Relaxed structures from a DFT study of one H2 molecule in organosilicate glass (SiCOH) with two methyl groups to three Si (modelled as Si27C18O45H54)

They can include metastable forms, forms that only their symmetry keeps from distorting, and reference structures, such as a clean host or a free molecule. Many lattices were held, and may come from another functional. Learned potentials proposed many of the starting structures, and made any amorphous part.

A cell of the film (18 C, 54 H, 45 O and 27 Si atoms), relaxed in r2SCAN+rVV10:
144
Lattice="12.0142 -0.9735 0.2358 -0.9962 12.2226 0.3549 0.2379 0.334 12.0871" pbc="T T T"
H 6.118 2.792 0.307
O 0.55 6.114 0.34
H 1.136 8.88 0.31
H 3.576 1.633 0.554
Si 2.039 5.526 0.573
H 7.793 2.506 0.807
O 4.136 8.77 0.949
Si 11.224 5.443 1.444
H 9.972 9.72 1.387
H 9.236 11.312 1.617
O 7.971 6.021 1.817
H -0.433 8.751 1.964
C 9.758 10.5 2.126
O 10.779 4.089 2.232
O 2.32 5.386 2.154
H 11.41 1.033 2.407
O 5.785 7.341 2.424
C -0.549 7.769 2.432
Si 4.648 8.49 2.443
H 10.709 10.899 2.491
H 9.688 1.363 2.583
Si 7.289 7.006 2.889
H 1.595 9.787 2.949
O 8.131 8.369 3.039
C 10.654 1.423 3.095
H 0.33 7.581 3.059
O 5.231 9.869 3.054
H 10.602 6.838 3.34
H 3.369 2.752 3.359
H 7.386 3.676 3.383
O 3.436 7.981 3.382
H 0.678 11.219 3.447
Si 8.756 9.796 3.499
Si 11.034 3.164 3.551
H 7.655 1.953 3.721
Si 2.086 4.841 3.667
C 1.492 10.546 3.729
H 2.419 11.128 3.747
O 0.568 4.291 3.792
H 5.77 0.318 3.888
H 4.359 4.098 3.949
H 10.614 0.769 3.972
C 3.386 3.601 4.049
O 7.523 10.773 3.953
H 1.078 2.016 4.11
C 7.407 2.919 4.174
O 7.264 6.202 4.283
Si 5.991 10.419 4.389
H 0.614 0.359 4.527
H 6.399 2.838 4.596
C 6.082 -0.35 4.697
O 2.24 6.09 4.707
H 2.263 0.916 4.845
C 1.213 1.221 4.841
O 10.089 3.664 4.774
O 9.69 9.544 4.806
Si 3.091 7.444 4.872
H 3.301 3.227 5.073
H 6.686 0.227 5.401
O -0.298 9.053 5.405
Si 1.168 9.757 5.364
Si 8.643 3.365 5.467
O 6.06 9.217 5.495
H 4.186 11.534 5.58
O 9.33 7.06 5.693
O 4.441 7.166 5.729
O 2.249 8.575 5.65
Si 7.941 6.242 5.754
Si 10.16 8.432 5.879
O 8.2 4.735 6.247
Si 0.635 1.702 6.516
Si 5.631 7.996 6.461
H 7.773 11.257 6.54
O 8.744 2.184 6.566
O 1.279 10.842 6.557
O 11.045 0.942 6.707
O 6.888 7.002 6.721
H 4.96 4.879 6.75
O 1.342 3.071 7.059
H 5.74 3.354 7.191
H 1.208 6.194 7.275
Si 9.56 1.022 7.363
O 9.954 9.039 7.357
H 4.011 3.584 7.492
C 4.984 4.084 7.501
O 0.986 0.497 7.56
C 7.72 11.622 7.571
H 2.86 5.765 7.723
O 5.182 8.523 7.92
H 6.669 11.66 7.877
H 4.015 0.239 8.049
C 1.819 5.727 8.055
Si 0.882 11.367 8.051
H 8.236 10.883 8.191
H 11.115 6.349 8.26
Si 1.22 4.02 8.384
O -0.03 10.245 8.803
O 9.665 1.421 8.937
Si 10.49 8.641 8.855
H 1.725 6.335 8.963
H 9.513 6.395 8.996
C 2.442 11.709 8.954
O 11.678 3.132 9.068
C 10.524 6.816 9.057
H 3.061 10.811 9.054
Si 5.436 4.694 9.186
O 5.351 6.31 9.335
Si 5.551 7.903 9.386
O 6.938 4.166 9.502
O 2.064 3.286 9.575
O 7.075 8.285 9.755
Si 10.441 2.488 9.894
O 9.48 9.375 9.895
H 2.237 12.109 9.949
H 10.956 6.504 10.014
O 9.426 3.698 10.255
O 4.466 4.079 10.34
O 4.554 8.595 10.452
H 1.47 9.1 10.634
H 7.072 11.27 10.565
Si 8.12 9.066 10.73
Si 3.067 3.438 10.84
Si 7.939 4.067 10.772
H 4.055 1.195 11.072
H 11.634 0.772 11.19
C 11.021 1.648 11.427
O 7.984 5.564 11.406
C 7.41 10.627 11.384
C 2.022 9.392 11.533
H 2.215 10.467 11.479
H 7.301 1.839 11.623
C 3.365 1.813 11.654
H 2.432 1.256 11.792
Si 3.592 8.469 11.75
O 2.393 4.427 11.943
H 8.164 11.183 11.948
H 10.167 1.318 12.028
H 11.616 2.336 12.038
C 7.353 2.854 12.033
O 3.346 6.884 12.02
O 8.526 8.075 11.961
H 6.557 10.43 12.043
O 10.342 6.179 12.426
Si 8.77 6.542 12.396

A cell of the film with one added H2 (18 C, 56 H, 45 O and 27 Si atoms), relaxed in r2SCAN+rVV10:
146
Lattice="12.579 0.0609 0.2249 0.062 11.8359 0.0011 0.2299 -0.0009 12.4264" pbc="T T T"
C 6.644 8.898 0.232
O 12.387 11.714 0.235
H 10.33 2.16 0.286
C 11.348 2.562 0.29
O 8.081 11.367 0.273
Si 2.553 9.161 0.423
O 0.933 9.285 0.417
Si 4.299 11.782 0.437
H 2.907 4.342 0.506
O 3.162 10.655 0.607
H 9.097 5.871 0.738
H 5.932 8.289 0.796
O 3.658 1.346 1.011
Si 2.193 2.053 0.999
C 10.753 9.535 1.055
Si 12.37 10.381 1.146
Si 6.986 10.485 1.103
H 6.102 6.117 1.156
H 11.612 2.793 1.327
C 2.369 3.847 1.319
H 5.62 4.422 1.343
H 9.94 10.216 1.314
O 5.629 11.379 1.255
H 1.389 4.322 1.427
H 10.705 6.241 1.385
H 10.001 4.635 1.629
C 9.772 5.704 1.585
H 4.453 5.715 1.654
H 10.717 8.67 1.723
C 5.5 5.43 1.759
H 2.62 7.104 1.771
C 3.045 8.111 1.85
H 4.126 8.022 1.981
O 1.231 1.381 2.113
H 2.927 4 2.247
O 0.149 10.822 2.444
H 9.001 1.968 2.511
O 7.573 10.222 2.595
H 2.644 8.563 2.765
O 8.505 7.784 3.043
Si 0.42 0.418 3.113
Si 8.999 6.242 3.162
O 7.71 5.294 3.501
Si 6.077 5.423 3.501
H 8.453 0.726 3.636
C 8.838 1.748 3.573
O 11.63 1.238 3.742
Si 8.171 9.229 3.733
H 12.621 8.348 3.809
H 10.462 10.134 3.768
H 8.067 2.436 3.934
H 2.831 5.441 3.937
H 12.241 7.739 4.011
H 1.07 5.348 4.162
O 5.435 4.162 4.297
O 5.667 6.781 4.323
O 1.335 0.151 4.423
O 10.062 6.098 4.4
Si 10.405 1.988 4.495
C 9.683 9.925 4.506
O 10.77 3.579 4.596
C 2.03 5.42 4.681
O 7.018 8.977 4.872
H 9.481 10.841 5.065
H 5.013 1.295 5.159
O 1.919 2.594 5.197
H 2.056 6.38 5.209
H 10.084 9.185 5.209
Si 10.331 4.891 5.448
Si 6.373 7.637 5.512
H 6.691 1.671 5.582
Si 1.573 1.099 5.711
Si 5.296 3.633 5.843
C 5.647 1.837 5.868
Si 2.259 4.045 5.879
O 10.314 1.436 6.035
O 7.554 6.755 6.193
O 8.992 4.568 6.307
O 3.801 3.996 6.407
H 7.361 11.05 6.396
O 11.537 5.308 6.454
O 2.773 0.538 6.626
O 0.238 1.072 6.607
O 5.29 7.984 6.651
O 6.369 4.442 6.766
H 5.502 1.399 6.857
H 11.66 9.314 6.874
Si 7.711 5.328 6.976
H 12.693 7.885 6.97
O 1.235 4.222 7.147
O 4.087 10.194 7.242
H 8.764 10.378 7.242
H 8.406 0.284 7.277
Si 11.339 1.563 7.285
C 7.981 11.142 7.293
C 12.093 8.581 7.564
Si 12.23 4.5 7.707
Si 2.93 11.204 7.739
O 11.424 3.082 7.828
O 1.528 10.425 7.823
Si 4.867 8.933 7.885
H 11.27 8.017 8.014
O 10.812 0.558 8.434
Si 0.506 9.425 8.593
O 6.157 9.475 8.702
H 4.135 2.903 8.787
C 7.975 5.621 8.771
Si 6.955 10.904 8.786
O 5.832 0.303 8.909
H 8.796 6.328 8.932
O 3.909 8.119 8.887
H 7.074 6.053 9.221
O 3.3 11.81 9.193
H 8.21 4.692 9.3
C 12.049 5.367 9.313
H 12.557 6.333 9.341
H 2.476 5.471 9.379
H 10.992 5.517 9.551
O 1.356 8.426 9.554
O 12.085 10.389 9.734
Si 4.548 0.725 9.82
C 4.304 2.543 9.809
H 8.031 2.081 9.911
Si 11.42 11.853 9.866
Si 2.795 7.828 10.036
H 12.483 4.736 10.097
O 7.84 10.86 10.149
H 5.167 3.08 10.215
C 2.705 6.012 10.303
O 12.439 1.111 10.403
H 3.418 2.804 10.397
H 3.673 5.651 10.667
O 10.193 11.75 10.906
C 7.995 1.785 10.965
H 1.945 5.753 11.049
Si 8.596 11.868 11.178
O 4.839 0.125 11.301
H 6.97 1.923 11.323
O 3.259 8.566 11.412
H 8.64 2.466 11.528
H 6.461 9.07 11.659
Si 12.747 1.332 11.99
O 1.708 1.779 11.97
H 11.575 3.496 12.146
H 7.799 8.32 12.548
H 10.815 9.189 12.455

A cell of the film with one added H2 (18 C, 56 H, 45 O and 27 Si atoms), relaxed in r2SCAN+rVV10:
146
Lattice="12.579 0.0609 0.2249 0.062 11.8359 0.0011 0.2299 -0.0009 12.4264" pbc="T T T"
C 11.463 2.823 0.207
O 0.959 9.615 0.173
H 7.399 8.227 0.307
O 8.183 11.236 0.294
O 12.037 0.074 0.388
H 2.934 4.285 0.415
C 6.533 8.893 0.395
Si 2.521 9.216 0.356
Si 4.37 11.773 0.486
H 9.035 5.946 0.681
O 3.355 10.552 0.743
O 3.67 1.315 1.045
Si 2.207 2.019 1.008
H 5.779 8.39 1.009
H 6.041 6.134 1.141
C 10.835 9.462 1.12
Si 12.344 10.492 1.13
C 2.372 3.828 1.235
Si 7.028 10.489 1.169
H 11.63 2.967 1.281
H 1.387 4.303 1.29
H 5.56 4.439 1.332
H 10.668 6.238 1.3
O 5.755 11.505 1.268
H 9.911 4.654 1.516
C 9.721 5.731 1.508
H 2.266 7.022 1.459
H 9.969 10.033 1.462
H 4.406 5.733 1.681
C 2.694 7.996 1.724
C 5.455 5.444 1.756
H 10.957 8.585 1.762
H 3.735 7.845 2.021
O 1.255 1.413 2.164
H 2.9 4.03 2.171
O 0.235 10.813 2.432
H 9.04 1.889 2.491
H 2.159 8.368 2.605
O 7.622 10.256 2.663
O 8.517 7.795 3.04
Si 0.458 0.406 3.132
Si 8.996 6.246 3.115
O 7.706 5.3 3.455
Si 6.075 5.428 3.485
C 8.862 1.716 3.559
H 8.463 0.703 3.659
O 11.645 1.185 3.754
Si 8.211 9.224 3.771
H 10.526 10.065 3.826
H 8.097 2.428 3.886
H 2.843 5.405 3.881
H 1.087 5.367 4.152
O 5.451 4.163 4.288
O 10.081 6.07 4.329
O 5.683 6.787 4.313
O 1.367 0.137 4.444
Si 10.426 1.964 4.483
O 10.806 3.555 4.553
C 2.062 5.416 4.645
C 9.738 9.869 4.558
O 7.053 8.967 4.902
H 5.005 1.286 5.146
H 9.563 10.784 5.129
O 1.958 2.589 5.184
H 2.133 6.379 5.163
H 10.112 9.107 5.252
Si 10.35 4.873 5.388
Si 6.393 7.622 5.513
H 6.688 1.652 5.558
Si 1.603 1.104 5.717
C 5.647 1.824 5.849
Si 5.31 3.624 5.83
Si 2.283 4.049 5.855
O 10.329 1.442 6.033
O 9.005 4.54 6.235
O 7.567 6.728 6.19
O 3.82 4.005 6.398
O 11.543 5.307 6.402
H 7.397 11.051 6.431
O 2.794 0.549 6.649
O 0.262 1.099 6.601
O 5.303 7.97 6.644
H 5.504 1.389 6.841
O 6.393 4.413 6.758
Si 7.743 5.29 6.948
H 12.635 7.944 6.93
H 11.615 9.387 6.9
O 1.244 4.235 7.109
O 4.1 10.189 7.234
H 8.422 0.282 7.341
Si 11.36 1.579 7.277
H 8.787 10.377 7.296
C 8.001 11.138 7.34
C 12.055 8.628 7.557
Si 12.239 4.518 7.665
Si 2.942 11.194 7.74
O 11.435 3.102 7.814
O 1.538 10.417 7.801
Si 4.872 8.919 7.872
H 11.236 8.061 8.009
O 10.849 0.569 8.425
Si 0.506 9.435 8.581
C 8.058 5.554 8.739
O 6.155 9.455 8.704
H 4.153 2.877 8.82
Si 6.95 10.884 8.813
O 5.828 0.284 8.938
H 8.869 6.274 8.885
O 3.901 8.093 8.851
H 8.332 4.62 9.24
H 7.165 5.957 9.229
O 3.3 11.775 9.208
C 12.071 5.411 9.257
H 12.579 6.378 9.264
H 2.493 5.465 9.446
H 11.017 5.563 9.508
O 1.349 8.406 9.518
O 12.121 10.41 9.749
Si 4.538 0.693 9.849
C 4.291 2.511 9.844
Si 11.431 11.862 9.864
H 12.517 4.793 10.044
Si 2.797 7.843 10.016
H 7.953 2.077 10.065
O 7.812 10.819 10.191
H 5.142 3.045 10.28
H 9.284 8.588 10.346
O 12.426 1.123 10.435
H 3.388 2.768 10.407
C 2.71 6.038 10.354
H 9.895 8.171 10.442
H 3.675 5.693 10.74
O 10.178 11.742 10.861
C 7.939 1.716 11.1
H 1.943 5.804 11.1
Si 8.601 11.81 11.213
O 4.819 0.087 11.329
O 3.271 8.644 11.351
H 6.915 1.797 11.475
H 8.564 2.384 11.701
H 6.346 9.042 11.819
Si 12.703 1.412 12.015
O 1.715 1.656 12.004
H 11.924 3.762 12.122
H 10.628 2.614 12.487
H 10.856 9.122 12.527

A cell of the film with one added H2 (18 C, 56 H, 45 O and 27 Si atoms), relaxed in r2SCAN+rVV10:
146
Lattice="12.579 0.0609 0.2249 0.062 11.8359 0.0011 0.2299 -0.0009 12.4264" pbc="T T T"
O 0.963 9.608 0.183
H 7.403 8.235 0.287
Si 2.526 9.206 0.349
O 8.181 11.241 0.29
O 12.042 0.067 0.387
H 2.943 4.276 0.415
C 6.534 8.894 0.389
Si 4.366 11.764 0.495
H 9.06 5.92 0.693
O 3.36 10.536 0.757
Si 2.203 2.012 1.005
H 5.791 8.384 1.01
O 3.662 1.303 1.058
C 10.837 9.453 1.108
Si 12.345 10.486 1.131
H 11.625 2.965 1.24
C 2.372 3.821 1.229
H 6.039 6.124 1.15
Si 7.03 10.489 1.165
H 1.387 4.298 1.274
H 5.579 4.423 1.347
H 10.688 6.23 1.317
O 5.755 11.503 1.273
H 2.315 6.974 1.377
H 9.965 10.022 1.434
H 9.938 4.645 1.55
C 9.742 5.72 1.526
H 4.41 5.704 1.695
C 2.703 7.952 1.684
C 5.462 5.429 1.768
H 10.953 8.579 1.755
H 3.742 7.826 2.001
O 1.238 1.415 2.155
H 2.889 4.024 2.171
O 0.224 10.813 2.437
H 9.019 1.894 2.502
H 2.137 8.277 2.564
O 7.629 10.255 2.657
O 8.524 7.796 3.038
Si 0.443 0.412 3.128
Si 9.006 6.248 3.125
O 7.716 5.303 3.464
Si 6.085 5.428 3.495
C 8.847 1.721 3.571
H 8.449 0.707 3.673
O 11.63 1.19 3.75
Si 8.217 9.227 3.766
H 10.529 10.074 3.819
H 8.083 2.432 3.901
H 2.858 5.43 3.906
H 1.098 5.361 4.156
O 5.468 4.167 4.312
O 10.085 6.082 4.345
O 5.687 6.792 4.311
O 1.356 0.151 4.44
Si 10.415 1.97 4.487
O 10.794 3.562 4.557
C 9.742 9.876 4.552
C 2.067 5.422 4.661
O 7.058 8.974 4.896
H 1.938 9.341 4.903
H 2.543 8.958 5.108
H 9.565 10.791 5.123
H 5.017 1.294 5.175
O 1.967 2.596 5.189
H 2.113 6.383 5.185
H 10.119 9.115 5.246
Si 10.352 4.88 5.398
Si 6.394 7.632 5.51
H 6.7 1.661 5.587
Si 1.603 1.111 5.716
C 5.659 1.834 5.878
Si 5.322 3.633 5.855
Si 2.291 4.053 5.867
O 10.327 1.448 6.037
O 7.565 6.74 6.191
O 9.011 4.555 6.255
O 3.828 4.011 6.414
O 11.555 5.304 6.406
H 7.374 11.052 6.429
O 2.792 0.545 6.644
O 0.262 1.109 6.601
O 5.3 7.986 6.635
O 6.401 4.425 6.787
H 11.67 9.367 6.842
H 5.517 1.399 6.87
H 12.681 7.92 6.923
Si 7.749 5.31 6.963
O 1.25 4.231 7.12
H 8.413 0.272 7.334
Si 11.36 1.583 7.28
O 4.09 10.191 7.254
H 8.767 10.366 7.279
C 7.986 11.131 7.333
C 12.085 8.615 7.523
Si 12.245 4.517 7.672
Si 2.935 11.203 7.749
O 11.437 3.103 7.825
O 1.525 10.439 7.821
Si 4.868 8.918 7.875
H 11.248 8.057 7.955
O 10.848 0.565 8.421
Si 0.501 9.427 8.57
C 8.07 5.606 8.748
O 6.149 9.45 8.713
H 4.166 2.885 8.841
O 3.899 8.073 8.841
Si 6.949 10.876 8.817
H 8.861 6.352 8.876
O 5.829 0.278 8.951
H 7.17 5.993 9.238
O 3.297 11.795 9.21
H 8.375 4.689 9.262
C 12.072 5.415 9.261
H 12.578 6.383 9.266
H 2.484 5.459 9.469
H 11.018 5.566 9.511
O 1.347 8.402 9.507
O 12.083 10.375 9.732
Si 4.541 0.694 9.86
C 4.304 2.515 9.864
Si 11.428 11.845 9.856
Si 2.794 7.843 10.009
H 7.938 2.07 10.053
H 12.519 4.801 10.05
O 7.824 10.81 10.185
H 5.157 3.044 10.3
O 12.452 1.08 10.422
H 3.402 2.772 10.428
C 2.701 6.042 10.37
H 3.665 5.699 10.763
O 10.182 11.752 10.864
C 7.932 1.713 11.089
H 1.932 5.82 11.117
Si 8.601 11.81 11.207
O 4.811 0.079 11.338
O 3.272 8.664 11.331
H 6.91 1.792 11.471
H 8.559 2.385 11.684
H 6.335 9.046 11.819
Si 12.712 1.394 12
O 1.722 1.645 11.997
H 11.932 3.747 12.076
H 10.632 2.603 12.44
H 10.877 9.106 12.512
C 11.696 2.811 12.592

A cell of the film with one added H2 (18 C, 56 H, 45 O and 27 Si atoms), relaxed in r2SCAN+rVV10:
146
Lattice="12.579 0.0609 0.2249 0.062 11.8359 0.0011 0.2299 -0.0009 12.4264" pbc="T T T"
C 11.413 2.72 0.244
H 7.459 8.269 0.217
C 6.572 8.904 0.318
O 0.946 9.458 0.27
O 8.14 11.3 0.283
O 12.221 11.829 0.323
Si 2.542 9.193 0.387
H 2.908 4.323 0.471
Si 4.342 11.79 0.467
H 9.045 5.887 0.702
O 3.27 10.611 0.689
H 5.83 8.357 0.908
O 3.671 1.343 1.032
Si 2.203 2.039 1.007
C 10.793 9.492 1.089
Si 12.356 10.439 1.135
Si 7.011 10.492 1.139
H 6.055 6.139 1.151
H 11.623 2.89 1.306
C 2.358 3.842 1.284
H 5.585 4.44 1.338
H 10.67 6.235 1.315
O 5.703 11.461 1.269
H 1.371 4.309 1.362
H 9.948 10.115 1.385
C 9.736 5.709 1.534
H 9.953 4.637 1.567
H 2.436 7.046 1.589
H 4.418 5.725 1.678
H 10.839 8.621 1.747
C 5.469 5.444 1.761
C 2.852 8.04 1.787
H 3.912 7.931 2.031
O 1.249 1.39 2.139
H 2.895 4.023 2.22
O 0.202 10.808 2.438
H 9.017 1.912 2.501
O 7.601 10.24 2.632
H 2.356 8.438 2.679
O 8.517 7.79 3.031
Si 0.442 0.406 3.122
Si 8.998 6.243 3.129
O 7.707 5.301 3.474
Si 6.076 5.434 3.494
C 8.85 1.727 3.569
H 8.454 0.712 3.663
O 11.637 1.204 3.738
Si 8.205 9.226 3.748
H 4.449 10.468 3.688
H 10.509 10.103 3.781
H 8.086 2.434 3.908
H 2.845 5.431 3.91
H 1.087 5.381 4.17
O 5.444 4.173 4.298
O 5.681 6.797 4.315
O 1.348 0.146 4.438
O 10.076 6.081 4.351
H 4.198 10.3 4.371
Si 10.42 1.973 4.485
C 9.731 9.893 4.519
O 10.794 3.564 4.565
C 2.059 5.428 4.669
O 7.063 8.971 4.895
H 4.999 1.295 5.141
H 9.545 10.805 5.092
O 1.95 2.597 5.184
H 2.121 6.386 5.199
H 10.122 9.138 5.21
Si 10.347 4.881 5.406
Si 6.393 7.634 5.513
H 6.683 1.657 5.55
Si 1.595 1.109 5.712
C 5.643 1.829 5.846
Si 5.307 3.628 5.838
Si 2.279 4.05 5.867
O 10.331 1.44 6.031
O 7.56 6.736 6.195
O 9.006 4.553 6.261
O 3.817 4.003 6.409
O 11.547 5.308 6.414
H 7.375 11.061 6.409
O 2.79 0.548 6.636
O 0.26 1.104 6.607
O 5.304 7.991 6.644
H 5.504 1.387 6.836
O 6.391 4.417 6.767
H 11.637 9.364 6.896
Si 7.735 5.303 6.96
H 12.664 7.927 6.958
O 1.243 4.228 7.123
O 4.085 10.191 7.242
H 8.414 0.29 7.303
Si 11.356 1.579 7.28
H 8.773 10.385 7.258
C 7.99 11.148 7.31
C 12.075 8.617 7.569
Si 12.237 4.515 7.677
Si 2.936 11.209 7.744
O 11.428 3.101 7.82
O 1.526 10.443 7.819
Si 4.873 8.931 7.879
H 11.254 8.052 8.021
O 10.841 0.569 8.428
Si 0.507 9.443 8.595
O 6.157 9.476 8.704
H 4.14 2.896 8.807
C 8.033 5.582 8.753
Si 6.957 10.902 8.797
O 5.835 0.301 8.925
H 8.824 6.325 8.901
O 3.915 8.101 8.868
H 7.125 5.965 9.232
O 3.306 11.803 9.203
H 8.327 4.659 9.262
C 12.064 5.407 9.269
H 12.585 6.366 9.284
H 2.481 5.476 9.426
H 11.009 5.575 9.507
O 1.364 8.431 9.536
Si 4.549 0.717 9.838
C 4.305 2.536 9.83
O 12.101 10.406 9.754
Si 11.43 11.869 9.868
H 7.962 2.093 10.005
Si 2.805 7.845 10.028
H 12.49 4.782 10.062
H 5.169 3.07 10.238
O 7.835 10.847 10.165
C 2.703 6.036 10.34
O 12.442 1.125 10.419
H 3.419 2.797 10.416
H 3.666 5.678 10.722
O 10.187 11.773 10.884
C 7.95 1.756 11.048
H 1.934 5.8 11.083
Si 8.599 11.848 11.197
O 4.834 0.114 11.319
H 6.927 1.853 11.425
O 3.282 8.62 11.378
H 8.583 2.434 11.63
H 6.389 9.07 11.743
Si 12.726 1.386 12.003
O 1.72 1.717 11.988
H 11.777 3.667 12.139
H 10.84 9.145 12.492
H 10.592 2.428 12.581

A cell of the film with one added H2 (18 C, 56 H, 45 O and 27 Si atoms), relaxed in r2SCAN+rVV10:
146
Lattice="12.579 0.0609 0.2249 0.062 11.8359 0.0011 0.2299 -0.0009 12.4264" pbc="T T T"
O 1.012 9.721 0.116
H 7.414 8.255 0.303
Si 2.541 9.223 0.341
O 8.24 11.255 0.309
O 12.011 0.119 0.4
H 3.004 4.259 0.374
C 6.561 8.935 0.399
Si 4.408 11.774 0.495
H 8.965 5.955 0.66
O 3.454 10.502 0.733
Si 2.223 2.016 1.004
H 5.791 8.439 0.999
O 3.667 1.281 1.086
C 10.905 9.445 1.101
Si 12.376 10.53 1.109
H 11.613 3 1.199
C 2.419 3.827 1.191
H 1.441 4.319 1.217
H 6.037 6.226 1.195
H 10.617 6.26 1.221
Si 7.073 10.521 1.18
H 5.602 4.512 1.325
O 5.809 11.549 1.264
H 10.018 9.979 1.446
H 9.878 4.671 1.467
C 9.681 5.747 1.463
H 2.168 7.05 1.462
H 4.407 5.763 1.701
C 2.622 8.012 1.725
H 11.065 8.573 1.743
C 5.463 5.5 1.78
H 3.652 7.829 2.045
H 2.93 4.04 2.133
O 1.24 1.464 2.162
O 0.28 10.834 2.412
H 9.057 1.849 2.474
H 2.084 8.415 2.59
O 7.658 10.285 2.676
O 8.532 7.815 3.033
Si 0.477 0.426 3.125
Si 9.003 6.264 3.091
C 8.873 1.713 3.547
O 7.716 5.326 3.461
Si 6.086 5.455 3.506
H 8.462 0.707 3.677
O 11.651 1.164 3.762
H 8.114 2.442 3.848
Si 8.238 9.241 3.776
H 10.561 10.062 3.83
H 2.874 5.396 3.857
H 1.124 5.397 4.166
O 5.472 4.179 4.298
O 10.116 6.076 4.277
O 5.699 6.805 4.349
O 1.405 0.163 4.426
Si 10.436 1.968 4.47
O 10.83 3.556 4.511
C 2.11 5.431 4.638
C 9.773 9.868 4.564
O 7.078 8.99 4.904
H 2.212 6.399 5.143
H 9.606 10.781 5.141
H 5.059 1.308 5.161
O 2.008 2.61 5.182
Si 10.383 4.881 5.338
H 10.141 9.098 5.251
Si 6.426 7.649 5.533
H 6.735 1.685 5.595
Si 1.636 1.125 5.705
Si 5.345 3.648 5.844
C 5.689 1.85 5.873
Si 2.323 4.07 5.855
O 10.336 1.472 6.028
O 9.038 4.557 6.186
O 7.613 6.76 6.193
O 11.579 5.312 6.349
O 3.856 4.03 6.415
H 7.389 11.051 6.454
O 2.815 0.559 6.646
O 0.28 1.131 6.567
O 5.351 8.005 6.674
O 6.434 4.447 6.758
H 11.711 9.39 6.82
H 5.537 1.415 6.863
Si 7.796 5.311 6.929
H 12.737 7.954 6.903
O 1.271 4.258 7.098
Si 11.382 1.606 7.259
O 4.086 10.186 7.275
H 8.755 10.309 7.301
H 8.465 0.225 7.364
C 8.002 11.103 7.359
C 12.124 8.636 7.5
Si 12.261 4.544 7.632
O 11.462 3.127 7.799
O 1.529 10.482 7.838
Si 2.95 11.225 7.761
H 11.288 8.063 7.913
Si 4.877 8.925 7.906
O 10.878 0.593 8.406
Si 0.51 9.451 8.569
C 8.155 5.556 8.713
H 4.196 2.919 8.826
H 8.907 6.341 8.85
O 6.135 9.473 8.77
Si 6.957 10.89 8.844
O 5.853 0.307 8.949
O 3.909 8.059 8.856
H 8.524 4.636 9.179
C 12.064 5.459 9.207
H 7.25 5.871 9.241
H 12.598 6.411 9.226
O 3.322 11.828 9.215
H 2.395 5.473 9.399
H 11.007 5.642 9.42
O 1.358 8.434 9.512
O 12.07 10.384 9.721
Si 11.443 11.866 9.842
Si 4.566 0.732 9.858
C 4.334 2.554 9.851
H 12.463 4.836 10.014
Si 2.786 7.824 10.009
H 7.928 2.113 10.111
O 7.827 10.843 10.216
H 5.189 3.083 10.284
C 2.625 6.019 10.319
O 12.484 1.08 10.414
H 3.433 2.817 10.414
H 3.564 5.622 10.714
H 5.785 6.8 10.814
O 10.192 11.799 10.845
H 1.833 5.812 11.047
C 7.936 1.739 11.141
Si 8.622 11.84 11.228
O 4.838 0.13 11.34
H 5.839 6.214 11.27
O 3.278 8.598 11.354
H 6.917 1.801 11.534
H 8.561 2.407 11.742
H 6.383 9.107 11.823
Si 12.73 1.417 11.989
O 1.746 1.628 11.999
H 12.065 3.804 12.061
H 10.686 2.726 12.312
C 11.746 2.873 12.54
H 10.939 9.095 12.507
